Relaxed structures from a DFT study of one CO2 molecule in phosphosilicate glass with one P to eight Si (modelled as Si32P4O74)

They can include metastable forms, forms that only their symmetry keeps from distorting, and reference structures, such as a clean host or a free molecule. Many lattices were held, and may come from another functional. Learned potentials proposed many of the starting structures, and made any amorphous part.

A cell of the film with one added CO2 (1 C, 76 O, 4 P and 32 Si atoms), relaxed in r2SCAN+rVV10:
113
Lattice="11.5251 -0.2075 0.1174 -0.204 11.3472 0.2688 0.1155 0.2684 11.8634" pbc="T T T"
Si 1.751 0.278 0.245
O 1.152 6.136 0.213
O 5.596 6.86 0.231
O 9.278 0.219 0.54
C 4.738 10.956 0.519
Si 7.175 6.962 0.568
P 7.779 0.618 0.813
O 9.67 3.305 0.919
O 4.565 0.316 1.1
O 1.996 1.55 1.226
Si 2.99 2.837 1.218
O 1.749 10.227 1.3
O 7.665 5.649 1.366
O 2.205 4.192 1.635
Si 1.868 5.762 1.604
O 7.396 8.206 1.604
O 3.184 6.713 1.729
O 6.939 10.722 1.746
O 7.886 1.644 2.006
O 4.913 8.863 2.073
O 4.156 2.706 2.348
Si 9.088 2.723 2.286
Si 6.461 9.289 2.361
O 0.038 8.576 2.608
Si 3.802 7.851 2.703
Si 1.318 9.569 2.7
Si 8.362 5.556 2.818
O 0.81 6.053 2.777
O 9.742 6.376 2.751
O 10.22 1.941 3.116
O 8.555 3.971 3.147
Si 11.175 6.89 3.281
O 2.581 8.739 3.278
O 1.008 10.785 3.718
Si 4.568 2.894 3.891
O 4.525 7.098 3.929
O 6.604 9.531 3.939
O 7.357 6.083 3.983
O 5.453 4.228 4.107
O 0.81 2.851 4.319
O 5.483 1.679 4.436
Si 10.85 1.974 4.593
O 3.212 2.882 4.822
O 11.075 6.924 4.881
Si 6.492 5.12 4.977
O 11.032 0.455 5.13
Si 0.526 10.931 5.238
P 1.85 3.445 5.342
O 1.803 4.886 5.489
Si 4.621 7.213 5.53
Si 6.397 9.62 5.54
O 9.954 2.883 5.582
O 7.566 4.276 5.827
O 0.129 9.489 5.822
O 1.909 0.172 5.919
Si 6.136 1.296 5.872
O 7.695 1.714 6.038
O 5.593 6.008 6
O 5.237 8.611 6.006
O 3.097 7.22 6.072
O 7.818 9.141 6.101
Si 11.251 7.745 6.229
O 5.939 11.035 6.158
Si 8.528 3.073 6.323
O 1.523 2.651 6.667
O 5.29 2.09 7.019
O 0.838 7.192 7.015
O 9.852 7.763 7.011
Si 1.621 1.109 7.209
P 2.33 7.083 7.411
Si 8.771 8.911 7.357
O 9.443 10.352 7.681
O 0.265 0.606 7.943
O 8.838 3.384 7.883
O 2.603 8.463 8.119
O 2.735 5.959 8.234
O 2.793 1.056 8.266
Si 5.185 2.645 8.557
O 7.98 8.421 8.656
O 8.005 5.762 8.758
Si 10.511 10.654 8.836
O 3.863 3.521 8.911
O 6.44 3.584 8.885
Si 7.935 4.159 8.994
O 11.171 9.164 9.125
O 3.808 10.297 9.372
Si 3.691 0.48 9.47
O 5.064 1.319 9.488
O 5.898 7.133 9.475
Si 7.516 7.128 9.473
Si 2.962 8.975 9.618
O 0.539 7.188 9.78
O 1.791 4.641 10.235
O 9.801 11.176 10.174
Si 3.364 4.227 10.278
P 0.186 8.643 10.297
O 1.586 9.344 10.427
O 8.473 3.907 10.488
O 3.681 7.944 10.586
O 10.502 2.268 10.675
O 4.304 5.443 10.711
Si 0.764 5.804 10.675
Si 4.894 6.908 10.716
O 2.864 0.577 10.843
O 10.84 4.918 10.823
O 8.051 7.29 11.004
Si 10.442 0.734 11.161
Si 9.898 3.675 11.18
O 7.199 1.396 11.506
O 3.599 3.216 11.546
O 0.355 0.536 11.58
O 10.864 8.521 11.589
O 5.217 10.479 11.562

A cell of the film with one added CO2 (1 C, 76 O, 4 P and 32 Si atoms), relaxed in r2SCAN+rVV10:
113
Lattice="11.5615 0.1275 0.0346 0.1273 11.7925 -0.2104 0.0342 -0.2102 11.7808" pbc="T T T"
O 9.366 8.462 0.309
O 5.077 10.622 0.288
O 10.073 3.181 0.377
O 1.77 10.53 0.74
O 7.287 1.109 1.055
O 3.601 3.902 1.174
O 10.932 6.681 1.33
C 6.24 1.359 1.511
O 1.487 5.418 1.514
O 5.693 8.218 1.496
Si 5.063 9.714 1.61
Si 9.71 7.725 1.696
Si 9.818 3.441 1.941
O 5.193 1.607 1.967
O 8.39 4.173 2.112
Si 2.985 5.077 2.106
O 3.868 6.429 2.1
O 3.596 9.505 2.247
P 0.181 5.696 2.336
O 8.515 6.825 2.26
Si 2.162 10.248 2.27
O 11.026 4.42 2.44
Si 5.305 7.015 2.542
O 6.28 5.719 2.559
O 5.99 10.625 2.595
O 9.858 2.051 2.732
Si 7.849 5.497 2.878
O 10.059 8.761 2.863
O 1.019 9.327 2.931
O 10.627 11.27 2.978
O 2.301 11.618 3.082
Si 11.093 9.8 3.507
O 2.759 4.654 3.621
O 0.32 6.317 3.644
Si 10.394 0.966 3.809
O 5.382 7.701 4.015
P 5.922 11.172 4.052
O 6.911 0.471 4.198
O 0.29 1.292 4.251
O 2.742 2.204 4.26
O 8.175 5.312 4.447
Si 1.867 0.875 4.455
O 4.632 11.618 4.544
Si 2.45 3.671 4.848
O 6.564 9.987 4.863
O 9.329 0.918 5.042
O 7.54 2.878 5.144
O 11.078 9.793 5.128
Si 7.787 1.298 5.292
Si 5.853 8.569 5.289
O 0.959 3.766 5.462
Si 8.377 4.202 5.62
O 9.933 3.783 5.732
O 1.974 9.141 5.8
O 2.009 0.395 5.99
O 3.486 4.068 6.021
O 3.185 6.716 6.091
O 6.998 7.811 6.118
O 4.58 8.916 6.203
Si 0.506 9.544 6.375
Si 11.325 3.427 6.49
Si 3.131 8.281 6.523
O 7.189 0.752 6.733
Si 3.644 5.393 6.913
O 11.532 1.891 6.966
O 7.733 4.823 6.961
O 0.471 10.928 7.236
Si 1.039 0.601 7.278
O 5.194 5.488 7.322
O 9.281 7.569 7.362
O 11.661 8.481 7.421
Si 7.725 7.915 7.554
O 11.393 4.304 7.828
O 8.715 2.348 7.883
Si 6.632 5.349 8.016
P 7.726 1.297 8.104
O 2.855 8.375 8.098
O 2.708 5.293 8.217
O 7.579 9.374 8.2
Si 10.528 7.838 8.35
O 7.066 6.817 8.544
O 1.927 1.02 8.578
O 8.153 0.027 8.876
O 6.48 1.809 8.93
O 10.974 6.496 9.092
O 6.53 4.414 9.319
Si 11.23 4.926 9.274
Si 7.555 10.509 9.332
O 10.129 8.83 9.547
Si 2.679 8.432 9.682
O 6.022 10.802 9.659
Si 2.435 5.408 9.797
O 10.244 1.704 10.025
Si 2.312 0.837 10.14
Si 6.621 3.007 10.06
O 9.971 4.267 10.088
O 1.029 4.659 10.11
O 1.467 9.417 10.099
O 3.652 11.575 10.103
O 4.095 8.976 10.246
O 2.384 6.956 10.258
Si 4.707 10.446 10.506
O 3.639 4.685 10.578
P 9.638 2.845 10.681
O 8.336 10.188 10.704
O 2.827 2.202 10.848
O 8.062 2.871 10.808
O 1.028 0.214 10.899
Si 9.72 9.397 10.992
O 5.413 2.837 11.12
Si 0.92 10.494 11.191
Si 3.868 3.312 11.394
O 10.919 10.336 11.527

A cell of the film with one added CO2 (1 C, 76 O, 4 P and 32 Si atoms), relaxed in r2SCAN+rVV10:
113
Lattice="11.5615 0.1275 0.0346 0.1273 11.7925 -0.2104 0.0342 -0.2102 11.7808" pbc="T T T"
O 10.901 10.483 -0.152
O 9.326 8.39 0.235
O 4.963 10.515 0.244
O 10.018 3.209 0.353
O 1.802 10.598 0.868
O 3.583 3.86 1.212
O 10.853 6.53 1.232
O 1.481 5.401 1.469
O 5.688 8.194 1.541
Si 9.716 7.672 1.626
Si 5.116 9.713 1.607
O 4.595 1.256 1.921
Si 9.808 3.435 1.928
O 8.417 4.214 2.141
Si 2.96 5.07 2.108
O 3.849 6.411 2.087
P 0.153 5.642 2.271
O 8.515 6.864 2.308
O 11.079 4.329 2.425
O 3.698 9.582 2.37
Si 2.244 10.289 2.384
O 6.203 10.641 2.396
C 4.997 2.107 2.615
O 6.276 5.732 2.566
Si 5.273 6.998 2.574
O 9.818 2.018 2.674
O 10.265 8.715 2.676
Si 7.841 5.528 2.903
O 10.688 11.279 2.896
O 1.104 9.38 3.047
O 2.437 11.63 3.247
O 5.413 2.961 3.293
Si 11.109 9.807 3.459
O 2.707 4.68 3.632
O 0.267 6.308 3.558
Si 10.357 0.942 3.761
O 8.24 10.109 3.835
P 6.928 10.731 3.759
O 5.277 7.639 4.071
O 6.783 0.491 4.235
O 0.243 1.289 4.24
O 2.689 2.239 4.271
Si 1.801 0.921 4.506
O 8.123 5.331 4.476
O 5.893 10.151 4.776
Si 2.377 3.708 4.86
O 9.288 0.916 4.985
O 10.997 9.817 5.076
O 7.511 2.878 5.185
Si 7.755 1.299 5.285
Si 5.645 8.616 5.301
O 0.878 3.786 5.447
Si 8.315 4.223 5.65
O 9.876 3.835 5.774
O 1.88 9.149 5.8
O 1.992 0.483 6.05
O 3.388 4.046 6.067
O 2.995 6.661 6.112
O 6.94 8.074 6.085
O 4.431 8.805 6.326
Si 0.399 9.571 6.334
Si 11.267 3.466 6.514
Si 2.95 8.22 6.562
O 7.208 0.739 6.744
Si 3.544 5.38 6.947
O 11.469 1.924 6.97
O 7.653 4.86 6.975
O 0.386 10.959 7.191
Si 0.962 0.632 7.31
O 5.107 5.502 7.289
O 9.159 7.602 7.399
O 11.528 8.512 7.362
Si 7.618 8.023 7.548
O 8.69 2.399 7.874
O 11.389 4.334 7.855
Si 6.54 5.401 8.005
P 7.711 1.341 8.102
O 2.591 8.296 8.118
O 2.67 5.284 8.291
Si 10.436 7.885 8.341
O 7.537 9.446 8.282
O 6.906 6.904 8.477
O 1.812 1.018 8.638
O 8.146 0.106 8.928
O 6.441 1.872 8.881
O 10.911 6.547 9.077
O 6.466 4.477 9.328
Si 11.181 4.984 9.287
Si 7.557 10.592 9.398
O 10.12 8.909 9.537
Si 2.658 8.431 9.702
O 6.033 10.928 9.735
Si 2.393 5.43 9.867
O 10.239 1.774 9.991
Si 6.569 3.048 10.039
O 4.138 9.004 10.022
O 9.904 4.325 10.079
O 3.598 11.577 10.094
Si 2.244 0.829 10.187
O 0.956 4.734 10.161
O 1.506 9.421 10.241
O 2.422 6.972 10.347
Si 4.681 10.462 10.462
O 3.577 4.682 10.649
P 9.597 2.89 10.654
O 8.016 2.876 10.782
O 8.362 10.261 10.758
O 2.773 2.198 10.877
O 0.989 0.206 10.991
Si 9.718 9.402 11.013
O 5.372 2.844 11.106
Si 0.932 10.489 11.321
Si 3.83 3.292 11.417

A cell of the film with one added CO2 (1 C, 76 O, 4 P and 32 Si atoms), relaxed in r2SCAN+rVV10:
113
Lattice="11.5615 0.1275 0.0346 0.1273 11.7925 -0.2104 0.0342 -0.2102 11.7808" pbc="T T T"
O 9.423 8.423 0.27
O 5.198 10.616 0.252
O 10.065 3.283 0.366
O 1.574 10.663 0.803
O 7.291 1.077 0.889
O 3.636 3.812 1.231
C 7.722 0.09 1.341
O 10.995 6.665 1.332
O 1.523 5.348 1.536
O 5.734 8.284 1.592
Si 5.023 9.75 1.595
O 8.287 10.903 1.591
Si 9.757 7.705 1.671
Si 9.829 3.444 1.946
O 3.91 6.396 2.035
O 3.501 9.457 2.028
Si 3.035 5.038 2.117
O 8.396 4.146 2.173
O 8.568 6.793 2.228
P 0.221 5.672 2.349
Si 2.119 10.256 2.251
O 11.034 4.412 2.471
O 6.312 5.762 2.599
Si 5.302 7.028 2.558
O 9.899 2.006 2.66
O 5.676 10.799 2.654
O 10.088 8.74 2.844
Si 7.878 5.503 2.897
O 1.043 9.302 2.971
O 10.689 11.249 2.99
O 2.41 11.566 3.129
Si 11.108 9.77 3.521
O 2.849 4.668 3.654
O 0.376 6.302 3.65
Si 10.437 0.955 3.78
O 5.254 7.678 4.048
P 5.846 11.242 4.129
O 6.908 0.463 4.198
O 0.34 1.282 4.204
O 2.778 2.202 4.258
Si 1.912 0.863 4.454
O 8.209 5.339 4.469
O 6.49 9.968 4.79
Si 2.477 3.668 4.854
O 4.544 -0.032 5.013
O 9.349 0.932 4.993
O 7.565 2.885 5.131
O 11.072 9.759 5.141
Si 7.806 1.303 5.269
Si 5.808 8.558 5.279
O 0.963 3.746 5.408
Si 8.397 4.207 5.623
O 9.951 3.786 5.742
O 1.987 9.148 5.822
O 2.011 0.387 5.989
O 7.002 7.799 6.04
O 3.455 4.057 6.077
O 3.143 6.716 6.169
O 4.586 8.896 6.264
Si 0.51 9.535 6.383
Si 11.354 3.421 6.47
Si 3.122 8.287 6.579
O 7.233 0.763 6.722
O 11.545 1.883 6.952
O 7.748 4.804 6.972
Si 3.643 5.388 6.957
O 0.467 10.924 7.237
Si 1.049 0.592 7.275
O 5.211 5.495 7.283
O 9.29 7.561 7.292
O 0.115 8.337 7.389
Si 7.735 7.911 7.474
O 11.484 4.297 7.805
O 8.766 2.332 7.9
Si 6.638 5.357 8.001
P 7.751 1.303 8.101
O 7.586 9.388 8.081
O 2.833 8.426 8.15
O 2.774 5.277 8.303
Si 10.517 7.815 8.313
O 7.077 6.838 8.493
O 1.952 1.008 8.566
O 8.132 0.02 8.879
O 6.502 1.837 8.908
O 10.94 6.467 9.055
Si 11.241 4.908 9.246
O 6.509 4.443 9.317
Si 7.515 10.477 9.252
O 10.103 8.805 9.503
O 5.97 10.749 9.556
Si 2.633 8.457 9.734
Si 2.421 5.423 9.862
O 9.972 4.214 10.005
Si 2.311 0.847 10.138
O 10.163 1.636 10.118
Si 6.605 3.028 10.053
O 1.009 4.668 10.129
O 1.425 9.439 10.162
O 3.646 11.587 10.163
O 2.325 6.977 10.289
O 4.044 8.985 10.322
Si 4.711 10.445 10.504
O 8.258 10.095 10.633
P 9.608 2.846 10.688
O 3.594 4.732 10.714
O 2.808 2.225 10.835
O 8.038 2.924 10.819
O 0.996 0.252 10.859
Si 9.679 9.37 10.943
O 5.387 2.842 11.088
Si 0.831 10.555 11.186
Si 3.861 3.305 11.422
O 10.815 10.405 11.44

A cell of the film with one added CO2 (1 C, 76 O, 4 P and 32 Si atoms), relaxed in r2SCAN+rVV10:
113
Lattice="11.5615 0.1275 0.0346 0.1273 11.7925 -0.2104 0.0342 -0.2102 11.7808" pbc="T T T"
O 10.937 10.502 -0.143
O 4.852 10.391 0.227
O 9.959 3.584 0.324
O 9.387 8.41 0.296
O 1.79 10.714 0.898
O 3.687 3.749 1.304
O 11.027 6.64 1.298
O 1.54 5.26 1.536
Si 5.018 9.666 1.63
Si 9.768 7.652 1.669
O 5.721 8.198 1.686
Si 9.812 3.498 1.923
O 3.898 6.356 2.087
Si 3.047 4.986 2.151
O 8.584 6.716 2.2
O 8.357 4.085 2.296
P 0.247 5.664 2.334
O 3.576 9.413 2.31
Si 2.194 10.245 2.381
O 5.922 10.755 2.446
O 9.99 2.014 2.499
O 11.008 4.441 2.505
O 6.293 5.738 2.735
Si 5.263 6.979 2.683
O 10.145 8.649 2.84
O 10.568 11.245 2.794
Si 7.868 5.488 2.953
O 0.996 9.374 2.98
O 2.523 11.513 3.311
Si 11.025 9.826 3.448
Si 10.363 0.927 3.646
O 0.453 6.322 3.614
O 2.873 4.652 3.702
O 8.037 10.121 3.735
P 6.742 10.787 3.766
O 0.262 1.125 4.207
O 2.692 2.184 4.219
O 5.178 7.636 4.165
O 6.667 0.536 4.27
Si 1.837 0.853 4.497
O 8.214 5.386 4.526
O 9.241 0.989 4.819
Si 2.377 3.639 4.838
O 5.753 10.185 4.825
O 10.978 9.972 5.061
Si 7.727 1.332 5.236
O 7.481 2.921 5.168
O 0.825 3.71 5.257
Si 5.562 8.644 5.367
Si 8.35 4.224 5.652
O 9.888 3.789 5.791
O 1.814 9.106 5.774
O 2.046 0.485 6.058
O 2.896 6.603 6.132
O 6.901 8.164 6.118
O 3.222 3.947 6.176
Si 0.364 9.623 6.316
Si 11.319 3.454 6.449
O 4.349 8.755 6.41
Si 2.854 8.166 6.572
O 7.293 0.751 6.72
Si 3.558 5.337 6.908
O 5.168 5.443 6.917
O 11.52 1.93 6.96
O 7.729 4.829 7.007
O 0.44 10.981 7.215
Si 1.021 0.649 7.312
O 11.376 8.585 7.297
O 9.067 7.546 7.495
Si 7.534 8.008 7.594
O 11.596 4.387 7.73
O 8.804 2.341 7.909
Si 6.469 5.346 7.856
P 7.802 1.298 8.101
O 2.414 8.246 8.112
Si 10.396 7.89 8.338
O 2.997 5.323 8.408
O 6.752 6.841 8.406
O 7.471 9.389 8.397
O 1.864 1.059 8.637
O 8.197 0.022 8.881
O 6.534 1.818 8.886
O 11.001 6.559 8.983
O 6.216 4.399 9.135
Si 11.307 5.002 9.172
Si 7.578 10.584 9.457
O 10.123 8.865 9.584
Si 2.657 8.463 9.672
O 4.145 9.085 9.815
O 6.082 10.993 9.84
O 10.013 4.294 9.876
Si 2.515 5.476 9.93
Si 6.535 3.067 9.968
O 1.056 4.778 10.083
O 3.635 11.637 10.133
Si 2.274 0.873 10.193
O 10.112 1.729 10.229
O 1.55 9.455 10.283
O 2.515 7.025 10.394
Si 4.689 10.474 10.441
P 9.568 3.004 10.652
O 7.992 3.127 10.701
O 8.426 10.306 10.801
O 2.774 2.246 10.896
O 3.596 4.739 10.853
O 6.694 8.073 10.868
O 0.999 0.243 10.959
Si 9.754 9.413 11.048
O 5.378 2.814 11.064
C 6.755 6.962 11.216
Si 0.953 10.542 11.328
Si 3.871 3.283 11.481
O 6.82 5.849 11.566

A cell of the film with one added CO2 (1 C, 76 O, 4 P and 32 Si atoms), relaxed in r2SCAN+rVV10:
113
Lattice="11.5615 0.1275 0.0346 0.1273 11.7925 -0.2104 0.0342 -0.2102 11.7808" pbc="T T T"
O 9.479 8.495 0.332
O 5.29 10.667 0.337
O 10.148 3.031 0.356
O 1.644 10.774 0.876
O 3.702 3.967 1.101
O 7.206 1.334 1.246
O 10.96 6.622 1.299
O 1.581 5.482 1.448
O 5.781 8.234 1.529
C 6.095 1.464 1.59
Si 5.072 9.696 1.602
Si 9.793 7.727 1.707
O 4.987 1.588 1.936
Si 9.93 3.393 1.907
O 3.533 9.415 1.96
O 8.538 4.196 2.065
Si 3.058 5.098 2.063
O 3.96 6.431 2.141
O 11.188 4.342 2.335
P 0.259 5.661 2.277
O 8.571 6.857 2.267
Si 2.213 10.275 2.287
O 6.376 5.7 2.545
Si 5.409 7.005 2.551
O 8.104 10.355 2.615
O 9.959 2.028 2.745
Si 7.954 5.493 2.852
O 10.259 8.656 2.908
O 5.595 10.609 2.86
O 1.152 9.326 3.024
O 10.786 11.225 2.984
O 2.585 11.538 3.224
O 2.771 4.578 3.536
P 7.01 10.737 3.491
O 0.381 6.237 3.607
Si 11.203 9.76 3.555
Si 10.489 0.915 3.794
O 5.482 7.689 4.024
O 6.902 0.437 4.188
O 0.402 1.237 4.233
O 2.858 2.179 4.348
O 8.274 5.27 4.417
Si 1.966 0.85 4.491
Si 2.529 3.682 4.836
O 6.867 9.899 4.806
O 9.393 0.843 5.004
O 7.624 2.829 5.093
Si 7.85 1.246 5.246
O 11.149 9.767 5.179
Si 5.97 8.6 5.258
O 1.052 3.756 5.481
Si 8.462 4.151 5.585
O 10.02 3.73 5.708
O 2.06 9.178 5.835
O 3.592 4.194 5.938
O 2.125 0.359 6.023
O 4.686 9.123 6.084
O 3.406 6.858 6.161
O 6.978 7.766 6.185
Si 0.587 9.538 6.42
Si 11.406 3.41 6.494
Si 3.291 8.429 6.55
O 7.255 0.717 6.695
O 0.087 1.748 6.93
O 7.808 4.781 6.917
Si 3.76 5.463 6.906
Si 1.143 0.584 7.304
O 9.357 7.68 7.316
O 0.549 10.927 7.274
O 5.287 5.46 7.397
O 0.22 8.344 7.451
Si 7.789 7.916 7.569
O 8.794 2.312 7.826
O 11.43 4.285 7.834
Si 6.758 5.319 8.017
P 7.799 1.269 8.058
O 2.744 5.329 8.148
O 3.056 8.605 8.134
O 7.57 9.358 8.23
Si 10.581 7.86 8.359
O 2.066 0.997 8.577
O 7.237 6.766 8.561
O 8.222 0.004 8.844
O 6.555 1.796 8.879
O 10.935 6.478 9.077
O 6.697 4.389 9.321
Si 11.271 4.927 9.275
Si 7.599 10.518 9.333
O 10.181 8.843 9.56
Si 2.503 5.46 9.732
Si 2.79 8.528 9.718
O 6.073 10.868 9.655
O 10.348 1.683 9.935
Si 6.719 2.969 10.033
O 10.057 4.23 10.129
O 1.097 4.724 10.077
Si 2.398 0.87 10.158
O 2.466 7.015 10.165
O 1.58 9.478 10.22
O 3.728 11.619 10.238
O 4.188 9.024 10.371
O 3.723 4.734 10.494
Si 4.817 10.5 10.581
P 9.73 2.778 10.653
O 8.365 10.188 10.707
O 2.888 2.269 10.804
O 8.153 2.772 10.78
O 1.079 0.287 10.875
Si 9.766 9.428 11.002
O 5.483 2.845 11.066
Si 0.944 10.594 11.23
Si 3.951 3.367 11.326
O 10.936 10.427 11.479

A cell of the film with one added CO2 (1 C, 76 O, 4 P and 32 Si atoms), relaxed in r2SCAN+rVV10:
113
Lattice="11.5615 0.1275 0.0346 0.1273 11.7925 -0.2104 0.0342 -0.2102 11.7808" pbc="T T T"
O 4.706 10.464 0.154
O 10.415 0.432 0.509
O 9.885 3.629 0.463
O 9.191 8.532 0.487
C 11.284 1.186 0.7
O 0.584 1.807 0.927
O 3.471 3.853 0.991
O 1.385 10.563 0.984
O 1.389 5.436 1.384
O 10.788 6.68 1.373
O 5.553 8.257 1.596
Si 4.908 9.755 1.575
Si 9.65 7.795 1.837
Si 2.871 5.001 1.972
Si 9.733 3.65 2.067
O 3.808 6.315 2.089
P 0.171 5.775 2.325
O 3.469 9.553 2.277
O 8.32 4.349 2.38
Si 2.077 10.355 2.418
O 5.85 10.844 2.374
O 8.459 6.991 2.531
O 10.998 4.523 2.61
O 9.78 2.175 2.708
Si 5.126 7.07 2.655
O 6.21 5.884 2.857
O 10.271 8.782 2.897
O 10.575 11.366 3.021
Si 7.784 5.675 3.15
O 2.339 -0.016 3.275
O 2.546 4.445 3.424
O 1.042 9.611 3.385
O 0.492 6.463 3.565
O 7.999 10.157 3.563
Si 11.011 9.941 3.677
P 6.736 10.873 3.66
Si 10.334 1.08 3.781
O 0.272 1.393 4.138
O 4.969 7.84 4.081
O 6.743 0.618 4.205
Si 1.793 0.902 4.467
O 2.753 2.174 4.524
O 8.148 5.476 4.707
Si 2.384 3.703 4.827
O 5.772 10.331 4.766
O 9.269 1.055 5.005
O 7.536 3.002 5.22
Si 7.722 1.406 5.267
Si 5.374 8.829 5.289
O 10.771 9.939 5.285
O 0.941 3.848 5.546
O 3.536 4.24 5.809
Si 8.355 4.299 5.814
O 1.873 0.198 5.926
O 9.936 3.958 5.965
O 1.537 9.009 6.039
O 3.069 6.807 6.092
O 6.598 8.186 6.106
O 4.145 9.143 6.272
Si 11.342 3.416 6.583
Si 0.146 9.633 6.562
O 7.222 0.85 6.741
Si 2.823 8.301 6.655
O 11.505 1.818 6.783
Si 3.56 5.459 6.834
O 7.63 4.848 7.148
O 8.937 7.626 7.118
Si 0.987 0.576 7.251
O 5.067 5.554 7.364
O 0.318 11.013 7.385
Si 7.442 8.109 7.47
O 11.135 8.792 7.737
O 8.802 2.449 7.881
O 2.532 5.222 8.048
P 7.786 1.425 8.089
O 11.621 3.862 8.103
Si 6.488 5.469 8.098
O 10.845 6.221 8.221
Si 10.137 7.644 8.195
O 7.52 9.55 8.185
O 2.629 8.262 8.255
O 1.926 1.009 8.517
O 6.841 6.999 8.49
O 8.242 0.182 8.882
O 6.529 1.964 8.875
Si 11.215 4.977 9.153
O 6.356 4.572 9.437
Si 7.753 10.627 9.35
O 3.811 11.275 9.604
Si 2.478 5.274 9.651
O 9.633 7.904 9.71
Si 3.21 8.15 9.745
O 4.695 8.813 9.785
Si 2.418 0.483 9.975
O 6.335 10.961 10.009
Si 6.558 3.11 10.067
O 9.912 4.539 10.067
O 0.913 5.19 10.084
O 10.328 2.026 10.211
O 3.334 4.046 10.189
O 3.212 6.606 10.205
Si 4.895 10.335 10.33
O 1.337 11.403 10.401
O 8.78 10.203 10.496
P 9.591 3.155 10.749
O 8.021 3.05 10.786
O 2.265 8.947 10.764
Si 9.756 8.988 10.901
O 2.93 1.65 10.988
O 11.275 9.481 11.041
O 5.383 2.751 11.109
Si 1.155 10.017 11.217
Si 3.773 2.994 11.308

A cell of the film (74 O, 4 P and 32 Si atoms), relaxed in r2SCAN+rVV10:
110
Lattice="11.5615 0.1275 0.0346 0.1273 11.7925 -0.2104 0.0342 -0.2102 11.7808" pbc="T T T"
O 9.382 8.451 0.297
O 5.052 10.626 0.275
O 10.089 3.188 0.38
O 1.764 10.508 0.735
O 3.613 3.854 1.206
O 10.948 6.667 1.329
O 1.506 5.399 1.52
O 5.693 8.231 1.492
Si 5.065 9.73 1.602
Si 9.728 7.72 1.687
Si 9.832 3.445 1.945
O 8.413 4.187 2.117
Si 3.005 5.06 2.116
O 3.885 6.413 2.077
P 0.2 5.688 2.338
O 8.53 6.833 2.26
O 3.603 9.522 2.257
Si 2.165 10.255 2.268
O 11.048 4.41 2.45
Si 5.311 7.021 2.531
O 6.295 5.732 2.556
O 5.999 10.655 2.566
O 9.852 2.043 2.719
O 10.078 8.763 2.846
Si 7.861 5.508 2.881
O 1.03 9.339 2.949
O 10.627 11.271 2.99
O 2.29 11.642 3.056
Si 11.098 9.8 3.512
O 2.787 4.672 3.643
O 0.339 6.317 3.642
Si 10.39 0.971 3.811
O 5.37 7.706 4.006
P 5.92 11.2 4.02
O 6.914 0.49 4.19
O 0.286 1.305 4.247
O 2.736 2.217 4.251
Si 1.863 0.886 4.444
O 8.181 5.325 4.451
O 4.626 11.659 4.494
O 6.536 10.007 4.843
Si 2.453 3.679 4.859
O 9.327 0.933 5.044
O 11.067 9.775 5.132
O 7.538 2.893 5.153
Si 7.783 1.312 5.29
Si 5.84 8.585 5.273
O 0.959 3.773 5.464
Si 8.379 4.213 5.625
O 9.935 3.79 5.734
O 1.966 9.111 5.793
O 2.008 0.397 5.977
O 3.481 4.049 6.047
O 3.203 6.694 6.115
O 6.99 7.83 6.101
O 4.568 8.917 6.195
Si 0.504 9.527 6.373
Si 11.325 3.426 6.49
Si 3.128 8.264 6.523
O 7.187 0.765 6.732
Si 3.648 5.37 6.945
O 11.53 1.885 6.957
O 7.742 4.834 6.97
O 0.478 10.918 7.224
Si 1.038 0.596 7.268
O 9.273 7.569 7.347
O 5.195 5.443 7.365
O 11.658 8.467 7.423
Si 7.719 7.923 7.537
O 11.395 4.292 7.835
O 8.721 2.351 7.892
Si 6.647 5.347 8.038
P 7.722 1.307 8.104
O 2.845 8.366 8.096
O 2.708 5.275 8.248
O 7.59 9.384 8.185
Si 10.515 7.83 8.344
O 7.057 6.833 8.534
O 1.916 1.019 8.572
O 8.142 0.036 8.881
O 6.477 1.827 8.926
O 10.941 6.483 9.091
Si 11.21 4.916 9.278
Si 7.553 10.509 9.324
O 6.593 4.427 9.357
O 10.123 8.83 9.536
O 6.017 10.789 9.649
Si 2.667 8.431 9.678
Si 2.413 5.407 9.822
O 10.251 1.687 10.039
Si 2.309 0.836 10.133
Si 6.628 3.005 10.08
O 9.945 4.247 10.08
O 1.002 4.661 10.125
O 1.459 9.424 10.086
O 3.647 11.57 10.078
O 4.085 8.97 10.236
O 2.356 6.96 10.262
Si 4.698 10.442 10.494
O 3.606 4.698 10.635
P 9.639 2.826 10.69
O 8.334 10.188 10.7
O 2.828 2.2 10.844
O 8.061 2.814 10.844
O 1.033 0.217 10.907
Si 9.72 9.394 10.982
O 5.406 2.845 11.119
Si 0.918 10.493 11.187
Si 3.864 3.305 11.41
O 10.914 10.34 11.517
